Relaxed structures: Zr3C2

Films of Zr3C2 with (11-20) faces were cut to different thicknesses. Each has the bulk's composition, and bare surfaces. The in-plane lattice was held at the bulk's, and all atoms relaxed.

Zr3C2 (R-3m), relaxed in r2SCAN:
{"group": "R-3m", "cell": {"a": 3.34, "c": 24.403}, "sites": [["C", "6c", 0, 0, 0.3912], ["Zr", "3a", 0, 0, 0], ["Zr", "6c", 0, 0, 0.2268]]}

Zr3C2 (R-3m), relaxed in PBEsol:
{"group": "R-3m", "cell": {"a": 3.31, "c": 24.115}, "sites": [["C", "6c", 0, 0, 0.3913], ["Zr", "3a", 0, 0, 0], ["Zr", "6c", 0, 0, 0.2265]]}

Zr3C2 (R-3m), relaxed in r2SCAN+SOC:
{"group": "R-3m", "cell": {"a": 3.34, "c": 24.403}, "sites": [["C", "6c", 0, 0, 0.3912], ["Zr", "3a", 0, 0, 0], ["Zr", "6c", 0, 0, 0.2268]]}

The (11-20) surface of Zr3C2 (R-3m), 5.0 Å film, relaxed in r2SCAN:
15
Lattice="8.3604 0.0053 0 -1.3382 5.6288 0 0 0 16.3105" pbc="T T F"
C 6.693 0.698 6.593
Zr 2.306 1.296 6.584
Zr -0.669 2.814 6.607
Zr 4.716 4.338 6.584
C 0.329 4.936 6.593
Zr 0 0 8.155
Zr 5.298 1.351 8.155
C 0.876 2.139 8.155
C 6.146 3.495 8.155
Zr 1.724 4.283 8.155
C 6.693 0.698 9.718
Zr 2.306 1.296 9.727
Zr -0.669 2.814 9.704
Zr 4.716 4.338 9.727
C 0.329 4.936 9.718

The (11-20) surface of Zr3C2 (R-3m), 5.0 Å film, relaxed in PBEsol:
15
Lattice="8.2623 -0.0002 0 -1.3262 5.5783 0 0 0 16.3105" pbc="T T F"
C 6.611 0.677 6.601
Zr 2.284 1.312 6.611
Zr -0.663 2.789 6.616
Zr 4.652 4.266 6.611
C 0.325 4.901 6.601
Zr 0 0 8.155
Zr 5.233 1.326 8.155
C 0.858 2.13 8.155
C 6.078 3.448 8.155
Zr 1.703 4.252 8.155
C 6.611 0.677 9.709
Zr 2.284 1.312 9.7
Zr -0.663 2.789 9.694
Zr 4.652 4.266 9.7
C 0.325 4.901 9.709

The (11-20) surface of Zr3C2 (R-3m), 5.0 Å film, relaxed in r2SCAN+SOC:
15
Lattice="8.3598 0.0054 0 -1.3381 5.6284 0 0 0 16.3105" pbc="T T F"
C 6.692 0.698 6.593
Zr 2.306 1.297 6.583
Zr -0.669 2.814 6.607
Zr 4.716 4.337 6.583
C 0.329 4.935 6.593
Zr 0 0 8.155
Zr 5.298 1.351 8.155
C 0.876 2.139 8.155
C 6.146 3.495 8.155
Zr 1.724 4.283 8.155
C 6.692 0.698 9.717
Zr 2.306 1.297 9.727
Zr -0.669 2.814 9.704
Zr 4.716 4.337 9.727
C 0.329 4.935 9.717

The (11-20) surface of Zr3C2 (R-3m), 6.6 Å film, relaxed in r2SCAN:
20
Lattice="8.3604 0.0053 0 -1.3382 5.6288 0 0 0 17.9657" pbc="T T F"
Zr 2.339 1.294 6.537
Zr 4.683 4.34 6.537
Zr -0.669 2.814 6.646
C 6.686 0.697 6.657
C 0.336 4.938 6.657
C 0.923 2.148 8.039
C 6.099 3.486 8.039
Zr 0 0 8.133
Zr 5.291 1.341 8.164
Zr 1.732 4.293 8.164
Zr 2.401 1.479 9.801
Zr -0.669 2.814 9.833
Zr 4.621 4.155 9.801
C 6.768 0.672 9.926
C 0.254 4.962 9.926
Zr 0 0 11.319
C 1.005 2.123 11.309
C 6.017 3.511 11.309
Zr 5.352 1.526 11.429
Zr 1.67 4.108 11.429

The (11-20) surface of Zr3C2 (R-3m), 6.6 Å film, relaxed in PBEsol:
20
Lattice="8.2623 -0.0002 0 -1.3262 5.5783 0 0 0 17.9657" pbc="T T F"
Zr 2.303 1.307 6.56
Zr 4.633 4.271 6.56
C 6.599 0.678 6.655
Zr -0.663 2.789 6.657
C 0.337 4.9 6.655
C 0.913 2.137 8.07
C 6.023 3.441 8.07
Zr 0 0 8.152
Zr 5.236 1.311 8.179
Zr 1.7 4.267 8.179
Zr 2.363 1.478 9.787
Zr -0.663 2.789 9.814
Zr 4.573 4.1 9.787
C 6.686 0.652 9.896
C 0.25 4.926 9.896
Zr 0 0 11.309
C 1 2.111 11.31
C 5.936 3.467 11.31
Zr 5.296 1.482 11.406
Zr 1.64 4.097 11.406

The (11-20) surface of Zr3C2 (R-3m), 6.6 Å film, relaxed in r2SCAN+SOC:
20
Lattice="8.3598 0.0054 0 -1.3381 5.6284 0 0 0 17.9657" pbc="T T F"
Zr 2.34 1.294 6.538
Zr 4.682 4.34 6.538
Zr -0.669 2.814 6.647
C 6.686 0.697 6.66
C 0.336 4.937 6.66
C 0.923 2.147 8.039
C 6.098 3.487 8.039
Zr 0 0 8.132
Zr 5.288 1.342 8.164
Zr 1.734 4.292 8.164
Zr 2.403 1.478 9.801
Zr -0.669 2.814 9.834
Zr 4.619 4.156 9.801
C 6.767 0.672 9.927
C 0.254 4.961 9.927
Zr 0 0 11.318
C 1.005 2.123 11.306
C 6.017 3.511 11.306
Zr 5.351 1.526 11.428
Zr 1.671 4.108 11.428

The (11-20) surface of Zr3C2 (R-3m), 8.3 Å film, relaxed in r2SCAN:
25
Lattice="8.3604 0.0053 0 -1.3382 5.6288 0 0 0 19.6209" pbc="T T F"
C 6.701 0.698 6.623
Zr 2.309 1.306 6.553
Zr -0.669 2.814 6.627
Zr 4.713 4.328 6.553
C 0.321 4.936 6.623
C 0.916 2.16 8.058
C 6.106 3.474 8.058
Zr 0 0 8.169
Zr 5.314 1.309 8.161
Zr 1.708 4.325 8.161
C 6.757 0.638 9.81
Zr 2.327 1.495 9.81
Zr -0.669 2.814 9.81
Zr 4.695 4.14 9.81
C 0.266 4.996 9.81
Zr 0 0 11.452
Zr 5.314 1.309 11.46
Zr 1.708 4.325 11.46
C 0.916 2.16 11.563
C 6.106 3.474 11.563
C 6.701 0.698 12.998
Zr -0.669 2.814 12.994
C 0.321 4.936 12.998
Zr 2.309 1.306 13.068
Zr 4.713 4.328 13.068

The (11-20) surface of Zr3C2 (R-3m), 8.3 Å film, relaxed in PBEsol:
25
Lattice="8.2623 -0.0002 0 -1.3262 5.5783 0 0 0 19.6209" pbc="T T F"
C 6.623 0.678 6.646
Zr 2.292 1.312 6.59
Zr -0.663 2.789 6.646
Zr 4.644 4.266 6.59
C 0.313 4.9 6.646
C 0.906 2.15 8.085
C 6.03 3.428 8.085
Zr 0 0 8.176
Zr 5.248 1.284 8.178
Zr 1.688 4.294 8.178
C 6.675 0.623 9.81
Zr 2.3 1.495 9.81
Zr -0.663 2.789 9.81
Zr 4.636 4.083 9.81
C 0.261 4.955 9.81
Zr 0 0 11.445
Zr 5.248 1.284 11.443
Zr 1.688 4.294 11.443
C 0.906 2.15 11.536
C 6.03 3.428 11.536
C 6.623 0.678 12.975
Zr 2.292 1.312 13.031
Zr -0.663 2.789 12.975
Zr 4.644 4.266 13.031
C 0.313 4.9 12.975

The (11-20) surface of Zr3C2 (R-3m), 8.3 Å film, relaxed in r2SCAN+SOC:
25
Lattice="8.3598 0.0054 0 -1.3381 5.6284 0 0 0 19.6209" pbc="T T F"
C 6.7 0.699 6.623
Zr 2.309 1.307 6.553
Zr -0.669 2.814 6.628
Zr 4.713 4.327 6.553
C 0.321 4.935 6.623
C 0.916 2.16 8.059
C 6.106 3.474 8.059
Zr 0 0 8.17
Zr 5.313 1.309 8.161
Zr 1.708 4.325 8.161
C 6.756 0.638 9.81
Zr 2.328 1.494 9.81
Zr -0.669 2.814 9.81
Zr 4.694 4.139 9.81
C 0.266 4.996 9.81
Zr 0 0 11.451
Zr 5.313 1.309 11.459
Zr 1.708 4.325 11.459
C 0.916 2.16 11.562
C 6.106 3.474 11.562
C 6.7 0.699 12.998
Zr -0.669 2.814 12.993
C 0.321 4.935 12.998
Zr 2.309 1.307 13.068
Zr 4.713 4.327 13.068

The (11-20) surface of Zr3C2 (R-3m), 9.9 Å film, relaxed in r2SCAN:
30
Lattice="8.3604 0.0053 0 -1.3382 5.6288 0 0 0 21.2762" pbc="T T F"
Zr 2.329 1.29 6.538
Zr 4.693 4.344 6.538
C 6.702 0.698 6.609
Zr -0.669 2.814 6.618
C 0.32 4.936 6.609
C 0.911 2.167 8.047
C 6.111 3.468 8.047
Zr 0 0 8.158
Zr 5.327 1.305 8.166
Zr 1.695 4.329 8.166
C 6.754 0.632 9.82
Zr 2.318 1.519 9.781
Zr -0.669 2.814 9.821
Zr 4.704 4.115 9.781
C 0.268 5.002 9.82
Zr 0 0 11.455
Zr 5.373 1.301 11.495
C 0.937 2.187 11.456
C 6.085 3.447 11.456
Zr 1.649 4.333 11.495
Zr 2.365 1.515 13.11
Zr -0.669 2.814 13.118
Zr 4.658 4.119 13.11
C 6.78 0.653 13.229
C 0.242 4.981 13.229
Zr 0 0 14.658
Zr 5.362 1.529 14.738
C 0.989 2.121 14.667
C 6.033 3.513 14.667
Zr 1.66 4.105 14.738

The (11-20) surface of Zr3C2 (R-3m), 9.9 Å film, relaxed in PBEsol:
30
Lattice="8.2623 -0.0002 0 -1.3262 5.5783 0 0 0 21.2762" pbc="T T F"
C 6.62 0.679 6.639
Zr 2.306 1.3 6.58
Zr -0.663 2.789 6.645
Zr 4.63 4.278 6.58
C 0.316 4.899 6.639
C 0.901 2.153 8.083
C 6.035 3.425 8.083
Zr 0 0 8.172
Zr 5.259 1.285 8.191
Zr 1.677 4.293 8.191
C 6.672 0.621 9.825
Zr 2.292 1.508 9.785
Zr -0.663 2.789 9.819
Zr 4.644 4.07 9.785
C 0.264 4.957 9.825
Zr 0 0 11.458
Zr 5.307 1.281 11.492
C 0.927 2.168 11.451
C 6.009 3.41 11.451
Zr 1.629 4.297 11.492
Zr 2.34 1.504 13.086
Zr -0.663 2.789 13.104
Zr 4.596 4.074 13.086
C 6.698 0.636 13.193
C 0.238 4.942 13.193
Zr 0 0 14.631
C 0.979 2.11 14.638
C 5.957 3.468 14.638
Zr 5.293 1.489 14.696
Zr 1.643 4.089 14.696

The (11-20) surface of Zr3C2 (R-3m), 9.9 Å film, relaxed in r2SCAN+SOC:
30
Lattice="8.3598 0.0054 0 -1.3381 5.6284 0 0 0 21.2762" pbc="T T F"
Zr 2.329 1.291 6.538
Zr 4.693 4.343 6.538
C 6.701 0.698 6.609
Zr -0.669 2.814 6.619
C 0.32 4.935 6.609
C 0.911 2.166 8.048
C 6.111 3.467 8.048
Zr 0 0 8.158
Zr 5.326 1.305 8.167
Zr 1.696 4.329 8.167
C 6.754 0.632 9.82
Zr 2.318 1.519 9.781
Zr -0.669 2.814 9.821
Zr 4.703 4.115 9.781
C 0.268 5.002 9.82
Zr 0 0 11.455
Zr 5.372 1.3 11.495
C 0.937 2.187 11.456
C 6.085 3.446 11.456
Zr 1.649 4.333 11.495
Zr 2.365 1.515 13.109
Zr -0.669 2.814 13.118
Zr 4.657 4.119 13.109
C 6.78 0.653 13.228
C 0.242 4.981 13.228
Zr 0 0 14.657
Zr 5.362 1.529 14.738
C 0.989 2.121 14.667
C 6.032 3.512 14.667
Zr 1.659 4.105 14.738
